Relaxed structures: Pnma SrCaGe(100) on P-3m1 CaI2(0001)

3 cells of SrCaGe(100) on 8 of CaI2(0001), with [001] along [11-20]; the film is strained by +4.9% and −1.9% in the plane and −0.6% along its normal. The learned potential PET-MAD placed the film on the substrate, for up to three pairs of terminations. DFT then relaxed up to 6 Å on each side of the interface, with the rest of the substrate held and the rest of the film rigid, and the same atoms of each slab alone.

The interface (60 Ca, 36 Ge, 48 I and 36 Sr atoms), relaxed in r2SCAN+rVV10:
180
Lattice="8.9453 0 0 0 15.4937 0 0 0 57.6" pbc="T T F"
I 2.234 1.289 7.03
I 6.707 1.289 7.03
I 4.471 5.162 7.03
I 8.943 5.162 7.03
I 2.234 9.035 7.03
I 6.707 9.035 7.03
I 4.471 12.909 7.03
I 8.943 12.909 7.03
Ca 2.233 3.868 8.796
Ca 6.705 3.868 8.796
Ca 4.469 7.742 8.796
Ca 8.942 7.742 8.796
Ca 2.233 11.615 8.796
Ca 6.705 11.615 8.796
Ca 4.469 15.489 8.796
Ca 8.942 15.489 8.796
I -0.001 2.583 10.573
I 4.472 2.583 10.573
I 2.236 6.456 10.573
I 6.708 6.456 10.573
I -0.001 10.33 10.573
I 4.472 10.33 10.573
I 2.236 14.203 10.573
I 6.708 14.203 10.573
I 2.236 1.291 14.038
I 6.709 1.291 14.038
I 0 5.165 14.038
I 4.473 5.165 14.038
I 2.236 9.038 14.038
I 6.709 9.038 14.038
I 0 12.911 14.038
I 4.473 12.911 14.038
Ca 0 0 15.817
Ca 4.473 0 15.817
Ca 2.236 3.873 15.817
Ca 6.709 3.873 15.817
Ca 0 7.747 15.817
Ca 4.473 7.747 15.817
Ca 2.236 11.62 15.817
Ca 6.709 11.62 15.817
I 0 2.582 17.596
I 4.473 2.582 17.596
I 2.236 6.456 17.596
I 6.709 6.456 17.596
I 0 10.329 17.596
I 4.473 10.329 17.596
I 2.236 14.202 17.596
I 6.709 14.202 17.596
I 6.705 1.287 20.888
I 2.236 1.356 20.909
I 0.034 5.176 20.923
I 4.471 5.181 20.921
I 6.72 8.931 20.935
I 0.052 12.888 20.948
I 4.447 12.913 20.943
I 2.262 9.039 20.975
Ca 0.029 0.038 22.624
Ca 4.43 0.06 22.642
Ca 6.717 3.877 22.615
Ca 6.713 11.528 22.582
Ca 2.267 3.924 22.713
Ca 0.045 7.707 22.716
Ca 4.465 7.721 22.735
Ca 2.27 11.607 22.747
I 6.691 14.168 24.273
I 4.527 2.602 24.507
I 8.943 2.621 24.453
I 6.718 6.423 24.529
I 4.543 10.32 24.536
I 8.937 10.3 24.482
I 2.22 14.239 24.503
I 2.258 6.452 24.557
Sr 7.021 3.921 27.329
Sr 7.013 9.081 27.322
Sr 7.127 14.259 27.531
Ca 1.83 3.934 28.045
Ca 1.826 9.081 28.041
Ca 1.885 14.252 28.017
Ge 8.84 6.509 28.636
Ge 8.847 1.351 28.676
Ge 8.846 11.663 28.675
Ge 4.498 3.931 29.251
Ge 4.496 9.08 29.251
Ge 4.508 14.254 29.278
Ca 5.892 1.354 29.769
Ca 5.898 6.505 29.754
Ca 5.893 11.658 29.763
Sr 2.43 1.334 30.736
Sr 2.436 6.509 30.737
Sr 2.43 11.675 30.735
Sr 8.138 3.925 31.099
Sr 8.138 9.084 31.095
Sr 8.132 14.249 31.16
Ca 4.576 3.927 32.221
Ca 4.577 9.089 32.221
Ca 4.575 14.254 32.229
Ge 6.157 1.341 32.843
Ge 6.157 6.506 32.843
Ge 6.157 11.67 32.843
Ge 1.686 3.923 33.138
Ge 1.686 9.088 33.138
Ge 1.686 14.252 33.138
Ca 0.106 1.335 33.799
Ca 0.106 6.499 33.799
Ca 0.106 11.664 33.799
Sr 3.649 1.352 34.84
Sr 3.649 6.516 34.84
Sr 3.649 11.681 34.84
Sr 6.905 3.909 35.164
Sr 6.905 9.073 35.164
Sr 6.905 14.238 35.164
Ca 1.503 3.927 36.2
Ca 1.503 9.092 36.2
Ca 1.503 14.256 36.2
Ge 8.873 1.337 36.857
Ge 8.873 6.501 36.857
Ge 8.873 11.666 36.857
Ge 4.402 3.919 37.164
Ge 4.402 9.084 37.164
Ge 4.402 14.248 37.164
Ca 5.977 1.345 37.821
Ca 5.977 6.51 37.821
Ca 5.977 11.675 37.821
Sr 2.434 1.329 38.858
Sr 2.434 6.493 38.858
Sr 2.434 11.658 38.858
Sr 8.121 3.932 39.181
Sr 8.121 9.097 39.181
Sr 8.121 14.261 39.181
Ca 4.58 3.919 40.224
Ca 4.58 9.083 40.224
Ca 4.58 14.248 40.224
Ge 6.157 1.341 40.884
Ge 6.157 6.506 40.884
Ge 6.157 11.67 40.884
Ge 1.686 3.923 41.179
Ge 1.686 9.088 41.179
Ge 1.686 14.252 41.179
Ca 0.106 1.335 41.84
Ca 0.106 6.499 41.84
Ca 0.106 11.664 41.84
Sr 3.649 1.352 42.881
Sr 3.649 6.516 42.881
Sr 3.649 11.681 42.881
Sr 6.905 3.909 43.205
Sr 6.905 9.073 43.205
Sr 6.905 14.238 43.205
Ca 1.503 3.927 44.241
Ca 1.503 9.092 44.241
Ca 1.503 14.256 44.241
Ge 8.873 1.337 44.898
Ge 8.873 6.501 44.898
Ge 8.873 11.666 44.898
Ge 4.402 3.919 45.205
Ge 4.402 9.084 45.205
Ge 4.402 14.248 45.205
Ca 5.978 1.333 45.772
Ca 5.978 6.498 45.772
Ca 5.978 11.662 45.772
Sr 2.459 1.337 46.881
Sr 2.459 6.502 46.881
Sr 2.459 11.666 46.881
Sr 8.112 3.92 47.243
Sr 8.112 9.085 47.243
Sr 8.112 14.249 47.243
Ca 4.687 3.92 48.238
Ca 4.687 9.084 48.238
Ca 4.687 14.249 48.238
Ge 6.082 1.338 48.737
Ge 6.082 6.503 48.737
Ge 6.082 11.667 48.737
Ge 1.741 3.926 49.4
Ge 1.741 9.091 49.4
Ge 1.741 14.255 49.4
Ca 8.751 1.339 49.887
Ca 8.751 6.504 49.887
Ca 8.751 11.669 49.887
Sr 3.537 1.335 50.613
Sr 3.537 6.5 50.613
Sr 3.537 11.664 50.613

The strained slab of Pnma SrCaGe(100) alone (36 Ca, 36 Ge and 36 Sr atoms), relaxed in r2SCAN+rVV10:
108
Lattice="8.9453 0 0 0 15.4937 0 0 0 38.4" pbc="T T F"
Sr 7.077 3.926 7.587
Sr 7.077 9.091 7.587
Sr 7.078 14.256 7.587
Ca 1.86 3.922 8.267
Ca 1.86 9.086 8.267
Ca 1.861 14.254 8.267
Ge 8.853 1.344 8.819
Ge 8.852 6.508 8.819
Ge 8.852 11.672 8.819
Ge 4.522 3.925 9.455
Ge 4.522 9.09 9.454
Ge 4.522 14.255 9.454
Ca 5.898 1.343 9.944
Ca 5.897 6.507 9.944
Ca 5.896 11.672 9.943
Sr 2.445 1.341 10.946
Sr 2.444 6.504 10.946
Sr 2.443 11.67 10.945
Sr 8.119 3.922 11.327
Sr 8.118 9.086 11.328
Sr 8.118 14.25 11.329
Ca 4.59 3.926 12.416
Ca 4.589 9.091 12.416
Ca 4.589 14.255 12.416
Ge 6.175 1.342 13.025
Ge 6.175 6.506 13.025
Ge 6.175 11.671 13.025
Ge 1.703 3.924 13.32
Ge 1.703 9.088 13.32
Ge 1.703 14.253 13.32
Ca 0.123 1.335 13.982
Ca 0.123 6.5 13.982
Ca 0.123 11.664 13.982
Sr 3.667 1.352 15.022
Sr 3.667 6.516 15.022
Sr 3.667 11.681 15.022
Sr 6.923 3.909 15.346
Sr 6.923 9.074 15.346
Sr 6.923 14.238 15.346
Ca 1.521 3.927 16.383
Ca 1.521 9.092 16.383
Ca 1.521 14.257 16.383
Ge 8.891 1.337 17.039
Ge 8.891 6.502 17.039
Ge 8.891 11.666 17.039
Ge 4.419 3.919 17.346
Ge 4.419 9.084 17.346
Ge 4.419 14.248 17.346
Ca 5.995 1.346 18.003
Ca 5.995 6.51 18.003
Ca 5.995 11.675 18.003
Sr 2.452 1.329 19.04
Sr 2.452 6.493 19.04
Sr 2.452 11.658 19.04
Sr 8.139 3.932 19.363
Sr 8.139 9.097 19.363
Sr 8.139 14.261 19.363
Ca 4.597 3.919 20.406
Ca 4.597 9.084 20.406
Ca 4.597 14.248 20.406
Ge 6.175 1.342 21.066
Ge 6.175 6.506 21.066
Ge 6.175 11.671 21.066
Ge 1.703 3.924 21.361
Ge 1.703 9.088 21.361
Ge 1.703 14.253 21.361
Ca 0.123 1.335 22.023
Ca 0.123 6.5 22.023
Ca 0.123 11.664 22.023
Sr 3.667 1.352 23.063
Sr 3.667 6.516 23.063
Sr 3.667 11.681 23.063
Sr 6.923 3.909 23.387
Sr 6.923 9.074 23.387
Sr 6.923 14.238 23.387
Ca 1.521 3.927 24.424
Ca 1.521 9.092 24.424
Ca 1.521 14.257 24.424
Ge 8.891 1.337 25.08
Ge 8.891 6.502 25.08
Ge 8.891 11.666 25.08
Ge 4.419 3.919 25.387
Ge 4.419 9.084 25.387
Ge 4.419 14.248 25.387
Ca 5.996 1.333 25.954
Ca 5.996 6.498 25.954
Ca 5.996 11.662 25.954
Sr 2.477 1.338 27.064
Sr 2.477 6.502 27.064
Sr 2.477 11.667 27.064
Sr 8.13 3.92 27.425
Sr 8.13 9.085 27.425
Sr 8.13 14.249 27.425
Ca 4.705 3.92 28.421
Ca 4.705 9.084 28.421
Ca 4.705 14.249 28.421
Ge 6.1 1.338 28.919
Ge 6.1 6.503 28.919
Ge 6.1 11.667 28.919
Ge 1.759 3.926 29.582
Ge 1.759 9.091 29.582
Ge 1.759 14.255 29.582
Ca 8.768 1.34 30.069
Ca 8.768 6.504 30.069
Ca 8.768 11.669 30.069
Sr 3.554 1.335 30.796
Sr 3.554 6.5 30.796
Sr 3.554 11.665 30.796
